Relaxed surfaces of Y2SiTe (I41/amd)

Miller indices refer to the conventional cell with roughly a = 6.0 Å, c = 12.1 Å. A slab's termination, or an adsorbate's site, needn't be the most stable one. Unless it was free, the lattice is the bulk crystal's, which may come from another functional.

A (100) slab (8 Si, 8 Te and 16 Y atoms), relaxed in r2SCAN+rVV10:
32
Lattice="6.0074 0 0 0 12.0654 0 0 0 24.3111" pbc="T T F"
Te 0 6.041 7.343
Te 3.004 9.04 7.343
Si 0 0.017 7.737
Y 3.004 0.148 7.726
Y 0 2.868 7.726
Si 3.004 2.999 7.737
Y 3.004 5.832 7.885
Y 0 9.249 7.885
Y 0 6.182 10.55
Y 3.004 8.899 10.55
Te 0 3.026 10.727
Y 3.004 3.163 10.659
Si 3.004 6.047 10.675
Si 0 9.035 10.675
Y 0 11.918 10.659
Te 3.004 12.056 10.727
Si 0 0.014 13.636
Si 3.004 3.002 13.636
Te 0 6.023 13.584
Te 3.004 9.059 13.584
Y 3.004 5.886 13.652
Y 0 9.196 13.652
Y 3.004 0.15 13.761
Y 0 2.867 13.761
Y 3.004 3.217 16.426
Y 0 11.865 16.426
Si 3.004 6.05 16.574
Y 0 6.181 16.585
Y 3.004 8.901 16.585
Si 0 9.032 16.574
Te 3.004 0.009 16.968
Te 0 3.008 16.968

A (101) slab (6 Si, 6 Te and 12 Y atoms), relaxed in r2SCAN+rVV10:
24
Lattice="6.0074 0 0 -3.0037 6.7391 0 0 0 30.0887" pbc="T T F"
Te 0 1.51 7.376
Y 3.004 1.542 8.016
Si 3.004 4.032 9.112
Y 0 4.116 9.095
Y 3.004 6.654 10.129
Si 0 6.71 10.322
Y 3.004 2.561 11.662
Te 0 2.706 11.712
Te 3.004 5.46 12.966
Y 0 5.551 13.124
Si 3.004 1.378 14.387
Y 0 1.503 14.472
Y 3.004 3.965 15.616
Si 0 4.09 15.702
Y 0 6.656 16.965
Te 0 0.009 17.122
Te 3.004 2.762 18.377
Y 0 2.907 18.427
Si 0 5.497 19.767
Y 3.004 5.554 19.959
Si 0 1.436 20.976
Y 3.004 1.352 20.994
Y 0 3.926 22.073
Te 3.004 3.958 22.713

A (001) slab (6 Si, 6 Te and 12 Y atoms), relaxed in r2SCAN+rVV10:
24
Lattice="6.0074 0 0 0 6.0074 0 0 0 30.7045" pbc="T T F"
Te 0 0 7.533
Si 3.004 3.004 7.803
Y 0 3.004 7.858
Y 3.004 0 8.028
Y 3.004 3.004 10.655
Si 3.004 0 10.831
Y 0 0 10.949
Te 0 3.004 10.879
Y 3.004 0 13.675
Si 0 0 13.809
Te 3.004 3.004 13.841
Y 0 3.004 14.042
Y 0 0 16.662
Te 3.004 0 16.863
Si 0 3.004 16.895
Y 3.004 3.004 17.03
Te 0 0 19.825
Y 0 3.004 19.755
Si 3.004 3.004 19.873
Y 3.004 0 20.049
Y 3.004 3.004 22.676
Y 0 0 22.847
Si 3.004 0 22.901
Te 0 3.004 23.172

A (301) slab (12 Si, 12 Te and 24 Y atoms), relaxed in r2SCAN+rVV10:
48
Lattice="6.0074 0 0 -3.0037 18.3457 0 0 0 26.6588" pbc="T T F"
Te 3.004 9.066 7.328
Y 0 9.295 7.906
Si 0 12.012 8.248
Y 3.004 12.092 8.235
Y 0 14.792 8.691
Si 3.004 14.898 8.72
Te 0 17.943 8.84
Te 0 2.511 9.325
Y 3.004 17.642 9.349
Y 3.004 2.608 9.91
Si 3.004 5.396 10.231
Y 0 5.51 10.231
Y 3.004 8.234 10.389
Si 0 8.37 10.552
Y 0 11.253 11.079
Te 3.004 11.369 11.157
Y 3.004 14.531 11.619
Te 0 14.385 11.665
Y 0 17.522 12.034
Si 3.004 17.371 12.131
Y 0 1.854 12.492
Si 3.004 1.969 12.635
Y 3.004 4.82 13.085
Te 0 4.945 13.18
Te 3.004 7.966 13.479
Y 0 8.091 13.574
Si 0 10.942 14.023
Y 3.004 11.057 14.167
Si 3.004 13.885 14.528
Y 0 13.735 14.624
Y 3.004 16.725 15.04
Te 0 16.872 14.994
Te 0 1.542 15.502
Y 3.004 1.658 15.58
Si 3.004 4.541 16.107
Y 0 4.677 16.27
Y 3.004 7.401 16.428
Si 0 7.515 16.427
Y 0 10.303 16.749
Te 3.004 10.4 17.334
Y 3.004 13.615 17.31
Te 0 13.314 17.818
Si 3.004 16.359 17.939
Y 0 16.465 17.968
Y 0 0.819 18.424
Si 3.004 0.899 18.411
Y 3.004 3.616 18.753
Te 0 3.845 19.33

A (107) slab (14 Si, 14 Te and 28 Y atoms), relaxed in r2SCAN+rVV10:
56
Lattice="6.0074 0 0 -3.0037 21.8743 0 0 0 26.4833" pbc="T T F"
Si 3.004 21.543 7.645
Te 0 9.501 7.858
Y 0 21.701 7.854
Te 0 18.77 8.201
Y 3.004 9.21 8.406
Y 3.004 18.865 8.54
Si 3.004 6.507 8.913
Y 0 6.641 8.957
Si 3.004 16.047 9.371
Te 0 3.731 9.544
Y 0 16.147 9.616
Y 3.004 3.758 9.993
Te 0 13.206 9.962
Y 0 0.763 10.223
Y 3.004 13.315 10.257
Si 3.004 0.827 10.483
Si 3.004 10.385 10.94
Y 0 10.407 11.008
Te 3.004 19.835 11.405
Y 0 19.816 11.467
Y 3.004 7.334 11.637
Te 0 7.469 11.861
Y 3.004 16.903 12.084
Si 0 16.951 12.298
Si 3.004 4.539 12.693
Y 0 4.576 12.747
Y 0 14.111 13.206
Te 3.004 14.082 13.184
Te 0 1.627 13.299
Y 3.004 1.597 13.277
Y 3.004 11.132 13.736
Si 0 11.169 13.79
Si 0 20.632 14.185
Y 3.004 20.68 14.399
Te 3.004 8.239 14.622
Y 0 8.374 14.846
Y 0 17.767 15.016
Te 3.004 17.748 15.079
Si 0 5.324 15.544
Y 3.004 5.301 15.475
Si 0 14.881 16
Y 0 2.394 16.226
Y 3.004 14.945 16.26
Te 3.004 2.502 16.522
Y 0 11.95 16.491
Te 3.004 11.977 16.939
Y 0 21.436 16.868
Si 3.004 21.535 17.112
Y 3.004 9.067 17.526
Si 0 9.201 17.571
Y 3.004 18.718 17.943
Y 0 6.499 18.078
Te 0 18.813 18.283
Te 3.004 6.207 18.625
Y 0 15.882 18.629
Si 3.004 16.04 18.839

A (102) slab (10 Si, 10 Te and 20 Y atoms), relaxed in r2SCAN+rVV10:
40
Lattice="6.0074 0 0 0 17.0273 0 0 0 25.942" pbc="T T F"
Te 3.004 6.625 7.43
Si 3.004 2.023 7.782
Y 0 2.227 7.896
Y 0 6.435 8.044
Y 3.004 4.224 9.533
Te 0 12.908 9.523
Te 0 16.999 9.737
Si 0 4.261 9.802
Y 3.004 0.147 9.86
Si 0 8.449 9.858
Y 3.004 8.515 9.9
Y 3.004 12.832 10.147
Y 0 10.615 11.63
Y 0 6.321 11.833
Si 3.004 10.657 11.854
Y 0 14.998 11.949
Si 3.004 14.989 11.898
Y 0 2.268 12.042
Te 3.004 2.293 11.964
Te 3.004 6.351 11.954
Y 3.004 12.729 13.9
Si 0 0.008 14.044
Y 3.004 -0.001 13.993
Te 0 8.646 13.988
Te 0 12.704 13.978
Si 0 4.34 14.088
Y 3.004 8.676 14.109
Y 3.004 4.382 14.312
Y 0 2.165 15.795
Y 0 6.482 16.042
Si 3.004 6.548 16.084
Si 3.004 10.736 16.14
Y 0 14.85 16.082
Te 3.004 15.025 16.205
Te 3.004 2.089 16.419
Y 0 10.773 16.409
Y 3.004 8.562 17.898
Y 3.004 12.77 18.046
Si 0 12.975 18.16
Te 0 8.373 18.512

A (107) slab (14 Si, 14 Te and 28 Y atoms), relaxed in r2SCAN+rVV10:
56
Lattice="6.0074 0 0 -3.0037 21.8743 0 0 0 27.3117" pbc="T T F"
Te 3.004 2.427 7.41
Y 0 2.141 7.96
Si 3.004 21.31 8.478
Y 0 21.444 8.51
Si 0 8.901 8.929
Te 0 18.488 9.044
Y 3.004 9.061 9.146
Te 3.004 6.16 9.511
Y 3.004 18.559 9.566
Y 0 6.24 9.809
Y 0 15.739 10.244
Si 3.004 15.704 10.182
Si 0 3.33 10.491
Y 3.004 3.364 10.557
Te 0 12.851 10.829
Y 0 0.303 11.19
Y 3.004 12.941 11.27
Te 3.004 0.439 11.397
Y 0 9.913 11.541
Si 3.004 9.987 11.793
Si 3.004 19.414 12.256
Y 0 19.454 12.332
Te 0 7.087 12.716
Y 3.004 7.083 12.733
Y 3.004 16.478 12.904
Te 0 16.558 13.148
Y 0 4.134 13.276
Si 3.004 4.15 13.326
Y 0 13.678 14.036
Si 3.004 13.662 13.986
Te 0 1.254 14.164
Y 3.004 1.334 14.408
Te 0 10.725 14.596
Y 3.004 10.729 14.579
Y 3.004 20.233 14.98
Si 0 20.272 15.056
Si 3.004 7.825 15.519
Y 0 7.899 15.77
Te 3.004 17.373 15.915
Y 3.004 4.872 16.042
Y 0 17.509 16.121
Te 0 4.961 16.483
Y 3.004 14.449 16.755
Si 0 14.482 16.821
Y 0 2.073 17.067
Si 3.004 2.108 17.13
Y 0 11.572 17.503
Y 0 21.127 17.746
Te 3.004 11.652 17.8
Y 3.004 8.751 18.166
Te 3.004 21.199 18.268
Si 0 8.911 18.383
Y 3.004 18.242 18.802
Si 0 18.377 18.834
Y 0 15.672 19.352
Te 3.004 15.385 19.901

A (105) slab (10 Si, 10 Te and 20 Y atoms), relaxed in r2SCAN+rVV10:
40
Lattice="6.0074 0 0 -3.0037 16.1849 0 0 0 25.9361" pbc="T T F"
Te 3.004 3.341 7.427
Y 0 3.104 8.004
Si 0 9.877 8.263
Y 3.004 10.056 8.464
Si 0 0.479 8.804
Y 3.004 0.623 8.835
Te 3.004 7.217 9.147
Y 0 7.325 9.42
Te 0 13.993 9.744
Y 3.004 14.066 10.188
Si 0 4.511 10.415
Y 3.004 4.547 10.474
Y 0 11.143 10.759
Si 3.004 11.226 11.009
Y 0 1.589 11.429
Te 3.004 1.735 11.642
Te 0 8.46 12.225
Y 3.004 8.459 12.236
Y 0 15.143 12.834
Si 3.004 15.115 12.789
Y 0 5.586 13.102
Si 3.004 5.614 13.147
Te 0 12.269 13.711
Y 3.004 12.27 13.7
Te 0 2.81 14.294
Y 3.004 2.956 14.507
Si 3.004 9.503 14.927
Y 0 9.587 15.177
Si 3.004 0.034 15.521
Y -3.004 16.182 15.462
Y 3.004 6.663 15.748
Te 0 6.736 16.193
Y 0 13.404 16.516
Te 3.004 13.512 16.789
Y 0 3.921 17.101
Si 3.004 4.065 17.132
Y 3.004 10.673 17.472
Si 0 10.852 17.673
Y 3.004 1.44 17.932
Te 0 1.203 18.51

A (103) slab (8 Si, 8 Te and 16 Y atoms), relaxed in r2SCAN+rVV10:
32
Lattice="6.0074 0 0 -3.0037 10.8441 0 0 0 27.8325" pbc="T T F"
Si 3.004 10.667 7.739
Y 3.004 0.011 7.895
Te 0 4.311 8.295
Y 3.004 4.074 8.865
Te 0 8.281 9.241
Y 3.004 8.41 9.401
Y 0 1.634 9.896
Si 3.004 1.64 10.171
Si 3.004 5.866 10.968
Y 0 5.916 11.061
Te 3.004 10.108 11.871
Y 0 10.063 11.985
Y 3.004 3.245 12.564
Te 0 3.339 12.653
Y 3.004 7.443 13.352
Si 0 7.52 13.49
Si 3.004 0.87 14.343
Y 0 0.947 14.48
Te 3.004 5.051 15.179
Y 0 5.145 15.269
Y 0 9.172 15.848
Te 3.004 9.126 15.962
Y 3.004 2.474 16.771
Si 0 2.524 16.864
Si 0 6.75 17.661
Y 3.004 6.757 17.936
Y 3.004 10.824 18.432
Te 3.004 0.109 18.592
Y 0 4.316 18.967
Te 3.004 4.079 19.537
Y 0 8.38 19.938
Si 3.004 8.567 20.093

A (314) slab (14 Si, 14 Te and 28 Y atoms), relaxed in r2SCAN+rVV10:
56
Lattice="7.3782 0 0 -2.4869 18.3566 0 0 0 28.7915" pbc="T T F"
Te 3.734 13.426 8.136
Y 4.899 16.113 8.101
Y 1.22 17.88 8.794
Si -0.116 15.547 9.262
Y 2.593 11.05 9.591
Te 1.367 8.318 9.719
Si 3.603 17.512 10.003
Y -1.256 12.941 10.147
Te 2.564 1.411 10.639
Y 2.307 14.885 10.69
Si 4.885 10.439 10.913
Y 0.218 5.929 11.178
Te 6.306 3.279 11.358
Si 1.165 12.377 11.582
Y -1.36 17.167 11.584
Y 3.737 7.825 11.738
Y -0.091 9.729 12.212
Y 5.077 0.709 12.425
Te 4.899 14.442 12.428
Si 2.508 5.315 12.52
Y 3.578 11.811 13.146
Te 1.26 16.39 13.148
Y 1.392 2.606 13.199
Si 6.139 7.206 13.193
Y 4.89 4.532 13.815
Si 0.031 0.014 14.006
Te 2.439 9.196 14.063
Y 0.139 13.739 14.056
Y 1.146 6.561 14.736
Te -1.154 11.105 14.729
Si 3.741 1.93 14.785
Y 3.773 15.769 14.976
Te 0.024 3.91 15.644
Y 5.085 8.49 15.645
Si 2.524 13.094 15.598
Y -0.107 17.695 15.593
Si -1.223 14.986 16.272
Y 6.073 1.235 16.366
Te 3.764 5.859 16.364
Y 1.376 10.572 16.579
Y 4.926 12.476 17.054
Y 2.645 3.133 17.208
Si 0.12 7.923 17.21
Te 2.357 17.022 17.434
Y 1.067 14.371 17.613
Si 3.778 9.862 17.878
Y 6.356 5.416 18.102
Te 1.208 0.533 18.152
Y 2.541 7.359 18.645
Si 5.06 2.788 18.789
Te -0.083 11.983 19.072
Y 6.07 9.25 19.201
Si 1.401 4.754 19.53
Y 0.064 2.42 19.997
Y 3.764 4.188 20.691
Te 4.929 6.874 20.656
